Relaxed structures: R-3m RbTbS2(0001) on R-3m CaCN2(01-12)

8 cells of RbTbS2(0001) on 6 of CaCN2(01-12), with [1-100] along [2-1-10]; the film is strained by +4.2% and −0.7% in the plane and −1.1% along its normal. The learned potential PET-MAD placed the film on the substrate, for up to three pairs of terminations. DFT then relaxed up to 6 Å on each side of the interface, with the rest of the substrate held and the rest of the film rigid, and the same atoms of each slab alone.

The interface (42 C, 42 Ca, 84 N, 24 Rb, 48 S and 24 Tb atoms), relaxed in r2SCAN+rVV10:
264
Lattice="7.3338 0 0 0 16.1367 0 0 0 56" pbc="T T F"
N 1.835 1.681 6.52
N 5.502 1.681 6.52
N 1.835 7.06 6.52
N 5.502 7.06 6.52
N 1.835 12.439 6.52
N 5.502 12.439 6.52
C 1.836 0.521 6.884
C 5.503 0.521 6.884
C 1.836 5.9 6.884
C 5.503 5.9 6.884
C 1.836 11.279 6.884
C 5.503 11.279 6.884
Ca 0.003 3.148 6.961
Ca 3.67 3.148 6.961
Ca 0.003 8.527 6.961
Ca 3.67 8.527 6.961
Ca 0.003 13.906 6.961
Ca 3.67 13.906 6.961
N 1.837 4.724 7.274
N 5.503 4.724 7.274
N 1.837 10.103 7.274
N 5.503 10.103 7.274
N 1.837 15.482 7.274
N 5.503 15.482 7.274
N 0 2.966 9.362
N 3.667 2.966 9.362
N 0 8.344 9.362
N 3.667 8.344 9.362
N 0 13.723 9.362
N 3.667 13.723 9.362
C 0 1.831 9.822
C 3.667 1.831 9.822
Ca 1.835 4.524 9.781
Ca 5.502 4.524 9.781
C 0 7.21 9.822
C 3.667 7.21 9.822
Ca 1.835 9.903 9.781
Ca 5.502 9.903 9.781
C 0 12.588 9.822
C 3.667 12.588 9.822
Ca 1.835 15.282 9.781
Ca 5.502 15.282 9.781
N 0.001 0.696 10.284
N 3.667 0.696 10.284
N 0.001 6.075 10.284
N 3.667 6.075 10.284
N 0.001 11.454 10.284
N 3.667 11.454 10.284
N 1.833 4.2 12.242
N 5.5 4.2 12.242
N 1.833 9.579 12.242
N 5.5 9.579 12.242
N 1.833 14.957 12.242
N 5.5 14.957 12.242
Ca 0 0.379 12.726
Ca 3.667 0.379 12.726
C 1.833 3.069 12.726
C 5.5 3.069 12.726
Ca 0 5.758 12.726
Ca 3.667 5.758 12.726
C 1.833 8.448 12.726
C 5.5 8.448 12.726
Ca 0 11.137 12.726
Ca 3.667 11.137 12.726
C 1.833 13.826 12.726
C 5.5 13.826 12.726
N 1.833 1.938 13.21
N 5.5 1.938 13.21
N 1.833 7.317 13.21
N 5.5 7.317 13.21
N 1.833 12.696 13.21
N 5.5 12.696 13.21
N 0 0.071 15.161
N 3.667 0.071 15.161
N 0 5.449 15.161
N 3.667 5.449 15.161
N 0 10.828 15.161
N 3.667 10.828 15.161
Ca 1.833 1.629 15.645
Ca 5.5 1.629 15.645
C 0 4.319 15.645
C 3.667 4.319 15.645
Ca 1.833 7.008 15.645
Ca 5.5 7.008 15.645
C 0 9.697 15.645
C 3.667 9.697 15.645
Ca 1.833 12.387 15.645
Ca 5.5 12.387 15.645
C 0 15.076 15.645
C 3.667 15.076 15.645
N 0 3.188 16.129
N 3.667 3.188 16.129
N 0 8.567 16.129
N 3.667 8.567 16.129
N 0 13.946 16.129
N 3.667 13.946 16.129
N 1.833 1.321 18.08
N 5.5 1.321 18.08
N 1.833 6.699 18.08
N 5.5 6.699 18.08
N 1.833 12.078 18.08
N 5.5 12.078 18.08
C 1.833 0.19 18.564
C 5.5 0.19 18.564
Ca 0 2.879 18.564
Ca 3.667 2.879 18.564
C 1.833 5.569 18.564
C 5.5 5.569 18.564
Ca 0 8.258 18.564
Ca 3.667 8.258 18.564
C 1.833 10.947 18.564
C 5.5 10.947 18.564
Ca 0 13.637 18.564
Ca 3.667 13.637 18.564
N 1.833 4.438 19.049
N 5.5 4.438 19.049
N 1.833 9.817 19.049
N 5.5 9.817 19.049
N 1.833 15.195 19.049
N 5.5 15.195 19.049
N 0.002 2.618 21.007
N 3.668 2.582 21.013
N 0.004 7.998 21.005
N 3.67 7.957 21.015
N 3.67 13.331 21.009
N 0.004 13.367 21.004
C 0.003 1.459 21.404
C 0.004 6.841 21.408
C 0.005 12.214 21.418
C 3.671 1.45 21.49
Ca 1.856 4.138 21.507
Ca 5.483 4.139 21.505
C 3.669 6.829 21.501
Ca 1.857 9.52 21.507
Ca 5.485 9.52 21.506
C 3.671 12.203 21.496
Ca 1.859 14.894 21.494
Ca 5.484 14.891 21.495
N 0.004 0.3 21.806
N 0.003 5.684 21.817
N 0.005 11.06 21.836
N 3.674 0.321 21.969
N 3.669 5.703 21.989
N 3.672 11.078 21.984
N 1.818 3.995 24.013
N 5.525 3.994 24.005
N 1.827 9.363 24.01
N 5.523 9.366 24.006
N 5.518 14.748 23.985
N 1.832 14.753 23.983
Ca 0.007 0.178 24.165
Ca 0.004 5.581 24.177
Ca 0.009 10.94 24.203
C 1.825 13.565 24.33
C 5.529 13.562 24.339
Ca 3.678 0.164 24.436
C 1.811 2.805 24.356
C 5.539 2.805 24.353
C 1.819 8.178 24.368
C 5.529 8.181 24.364
Ca 3.675 5.536 24.456
Ca 3.677 10.916 24.455
N 1.803 1.631 24.68
N 5.552 1.633 24.684
N 1.805 7.011 24.718
N 5.541 7.013 24.711
N 1.813 12.395 24.665
N 5.544 12.393 24.679
Rb 0.07 8.715 27.407
Rb 0.058 12.956 27.424
Rb 0.06 0.913 27.526
Rb 0.073 4.778 27.54
S 1.334 10.861 29.381
S 1.341 14.938 29.434
S 5.032 0.802 29.496
S 1.345 2.823 29.509
S 5.038 4.819 29.487
S 1.343 6.819 29.464
S 5.045 8.849 29.451
S 5.036 12.903 29.463
Tb 2.634 8.868 30.85
Tb 2.629 12.888 30.841
Tb 2.634 0.784 30.897
Tb 2.638 4.833 30.909
Tb 6.245 10.876 30.909
Tb 6.239 14.905 30.945
Tb 6.235 2.808 30.99
Tb 6.242 6.852 30.957
S 3.82 10.878 32.335
S 0.199 12.885 32.344
S 0.189 0.783 32.382
S 3.821 2.809 32.389
S 0.187 4.835 32.389
S 3.825 6.859 32.366
S 0.198 8.871 32.352
S 3.818 14.896 32.359
Rb 5.105 0.792 34.677
Rb 1.438 2.809 34.677
Rb 5.105 4.826 34.677
Rb 1.438 6.843 34.677
Rb 5.105 8.861 34.677
Rb 1.438 10.878 34.677
Rb 5.105 12.895 34.677
Rb 1.438 14.912 34.677
S 2.655 0.792 36.988
S 6.322 2.809 36.988
S 2.655 4.826 36.988
S 6.322 6.843 36.988
S 2.655 8.861 36.988
S 6.322 10.878 36.988
S 2.655 12.895 36.988
S 6.322 14.912 36.988
Tb 0.217 0.792 38.44
Tb 3.884 2.809 38.44
Tb 0.217 4.826 38.44
Tb 3.884 6.843 38.44
Tb 0.217 8.861 38.44
Tb 3.884 10.878 38.44
Tb 0.217 12.895 38.44
Tb 3.884 14.912 38.44
S 5.109 0.792 39.892
S 1.443 2.809 39.892
S 5.109 4.826 39.892
S 1.443 6.843 39.892
S 5.109 8.86 39.892
S 1.443 10.877 39.892
S 5.109 12.894 39.892
S 1.443 14.911 39.892
Rb 2.66 0.792 42.203
Rb 6.327 2.809 42.203
Rb 2.66 4.826 42.203
Rb 6.327 6.843 42.203
Rb 2.66 8.861 42.203
Rb 6.327 10.878 42.203
Rb 2.66 12.895 42.203
Rb 6.327 14.912 42.203
S 0.231 0.792 44.491
S 3.938 2.809 44.494
S 0.231 4.826 44.491
S 3.938 6.843 44.494
S 0.231 8.86 44.491
S 3.938 10.877 44.494
S 0.231 12.895 44.491
S 3.938 14.911 44.494
Tb 1.512 2.806 45.905
Tb 1.512 6.84 45.905
Tb 1.512 10.874 45.905
Tb 1.512 14.908 45.905
Tb 5.124 0.787 45.984
Tb 5.124 4.822 45.984
Tb 5.124 8.856 45.984
Tb 5.124 12.89 45.984
S 2.707 0.791 47.358
S 6.414 2.807 47.393
S 2.707 4.826 47.358
S 6.414 6.841 47.393
S 2.707 8.86 47.358
S 6.414 10.875 47.393
S 2.707 12.894 47.358
S 6.414 14.91 47.393
Rb 0.353 0.788 49.407
Rb 0.353 4.823 49.407
Rb 0.353 8.857 49.407
Rb 0.353 12.891 49.407

The strained slab of R-3m RbTbS2(0001) alone (24 Rb, 48 S and 24 Tb atoms), relaxed in r2SCAN+rVV10:
96
Lattice="7.3338 0 0 0 16.1367 0 0 0 35.84" pbc="T T F"
Rb 0.08 0.791 6.975
Rb 0.08 4.825 6.975
Rb 0.081 8.86 6.975
Rb 0.081 12.893 6.975
S 1.358 2.808 8.934
S 1.358 6.843 8.934
S 1.358 10.877 8.934
S 1.358 14.911 8.934
S 5.061 0.791 8.97
S 5.061 4.826 8.97
S 5.062 8.86 8.97
S 5.062 12.894 8.97
Tb 2.654 0.791 10.359
Tb 6.259 2.808 10.442
Tb 2.654 4.825 10.359
Tb 6.26 6.842 10.442
Tb 2.654 8.86 10.359
Tb 6.26 10.877 10.442
Tb 2.654 12.894 10.359
Tb 6.259 14.911 10.441
S 3.837 2.809 11.847
S 3.838 6.843 11.847
S 3.838 10.877 11.847
S 3.838 14.911 11.847
S 0.216 0.792 11.854
S 0.215 4.826 11.854
S 0.215 8.86 11.854
S 0.215 12.894 11.854
Rb 5.122 0.792 14.156
Rb 1.455 2.809 14.156
Rb 5.122 4.826 14.156
Rb 1.455 6.843 14.156
Rb 5.122 8.86 14.156
Rb 1.455 10.877 14.156
Rb 5.122 12.894 14.156
Rb 1.455 14.911 14.156
S 2.672 0.792 16.467
S 6.339 2.809 16.467
S 2.672 4.826 16.467
S 6.339 6.843 16.467
S 2.672 8.86 16.467
S 6.339 10.877 16.467
S 2.672 12.894 16.467
S 6.339 14.911 16.467
Tb 0.234 0.792 17.919
Tb 3.9 2.809 17.919
Tb 0.234 4.826 17.919
Tb 3.9 6.843 17.919
Tb 0.234 8.86 17.919
Tb 3.9 10.877 17.919
Tb 0.234 12.894 17.919
Tb 3.9 14.911 17.919
S 5.126 0.791 19.372
S 1.459 2.808 19.372
S 5.126 4.825 19.372
S 1.459 6.842 19.372
S 5.126 8.86 19.372
S 1.459 10.877 19.372
S 5.126 12.894 19.372
S 1.459 14.911 19.372
Rb 2.677 0.792 21.683
Rb 6.344 2.809 21.683
Rb 2.677 4.826 21.683
Rb 6.344 6.843 21.683
Rb 2.677 8.86 21.683
Rb 6.344 10.877 21.683
Rb 2.677 12.894 21.683
Rb 6.344 14.911 21.683
S 0.247 0.791 23.971
S 3.955 2.808 23.974
S 0.247 4.826 23.971
S 3.955 6.843 23.974
S 0.247 8.86 23.971
S 3.955 10.877 23.974
S 0.247 12.894 23.971
S 3.955 14.911 23.974
Tb 1.529 2.805 25.385
Tb 1.529 6.839 25.385
Tb 1.529 10.874 25.385
Tb 1.529 14.908 25.385
Tb 5.141 0.787 25.464
Tb 5.141 4.821 25.464
Tb 5.141 8.855 25.464
Tb 5.141 12.889 25.464
S 2.723 0.791 26.838
S 2.723 4.825 26.838
S 2.723 8.859 26.838
S 2.723 12.893 26.838
S 6.431 2.807 26.873
S 6.431 6.841 26.873
S 6.431 10.875 26.873
S 6.431 14.909 26.873
Rb 0.37 0.788 28.887
Rb 0.37 4.822 28.887
Rb 0.37 8.856 28.887
Rb 0.37 12.89 28.887
